Relaxed point defects in Hf4ZrN5 (I4/m)

Each is one defect in a periodic cell, named by the atoms that it adds and removes. Nearby atoms may have rearranged, and its site needn't be the most stable one. Unless it was free, the lattice is the bulk crystal's, which may come from another functional.

Tl in place of one Zr atom (Hf32N40TlZr7), relaxed in r2SCAN:
80
Lattice="-7.1798 7.1798 0 7.1798 0 9.0657 14.3596 14.3596 18.1314" pbc="T T T"
N -1.399 4.325 2.265
Hf -5.023 7.926 2.27
Hf 1.436 2.85 4.535
N 0.729 4.988 4.536
N -2.191 6.454 4.535
Hf -2.847 8.615 4.533
N -0.006 7.178 6.602
N 4.327 1.393 6.798
Zr 3.592 3.592 6.814
Hf 0.747 5.027 6.795
N 2.859 5.79 6.798
Hf 2.157 7.926 6.797
Hf -0.743 9.336 6.795
N -1.399 11.505 6.803
N 6.376 2.364 9.066
N 3.592 3.595 9.067
Hf 5.726 4.403 9.067
Hf 2.863 5.753 9.067
N 4.968 6.494 9.067
Tl 0.018 7.188 9.068
N 2.38 7.987 9.066
Hf 4.409 8.639 9.067
Hf 1.434 10.042 9.067
N 0.693 12.145 9.067
N 8.574 2.858 11.335
Hf 7.909 5.004 11.333
Hf 5.005 6.455 11.334
N 7.183 7.18 11.289
N 4.326 8.583 11.332
Hf 6.457 9.358 11.335
Zr 3.593 10.771 11.319
N 5.791 11.506 11.336
N 2.86 12.959 11.331
Hf 2.179 15.087 11.335
Zr 7.184 7.182 13.503
Hf 10.03 5.748 13.598
N 9.376 7.908 13.604
N 6.455 9.374 13.603
Hf 8.616 10.03 13.599
N 3.592 10.772 13.599
Hf 5.749 11.512 13.602
N 7.909 12.167 13.597
N 4.989 13.634 13.599
Hf 4.333 15.795 13.601
Zr 7.184 14.362 13.696
Hf 12.185 6.455 15.866
N 11.506 8.583 15.868
N 8.574 10.037 15.864
Zr 10.773 10.771 15.88
Hf 7.909 12.184 15.866
N 10.04 12.959 15.868
N 7.183 14.36 15.911
Hf 9.359 15.087 15.865
Hf 6.457 16.538 15.864
N 5.791 18.685 15.864
N 13.678 9.397 18.133
N 10.773 10.772 18.132
Hf 12.933 11.499 18.132
Hf 9.966 12.906 18.132
N 12.012 13.565 18.132
Zr 7.185 14.361 18.133
N 9.4 15.048 18.133
Hf 11.499 15.793 18.132
Hf 8.639 17.14 18.133
N 7.978 19.176 18.132
N 15.764 10.039 20.397
Hf 15.107 12.207 20.404
Hf 12.209 13.616 20.407
N 11.507 15.753 20.401
Hf 13.617 16.515 20.405
Zr 10.772 17.952 20.385
N 10.039 20.15 20.401
N 14.353 14.358 20.599
Hf 17.21 12.928 22.667
N 16.556 15.088 22.661
N 13.635 16.554 22.662
N 10.772 17.951 22.665
Hf 12.929 18.692 22.663
Hf 19.388 13.616 24.924
N 15.764 17.219 24.933
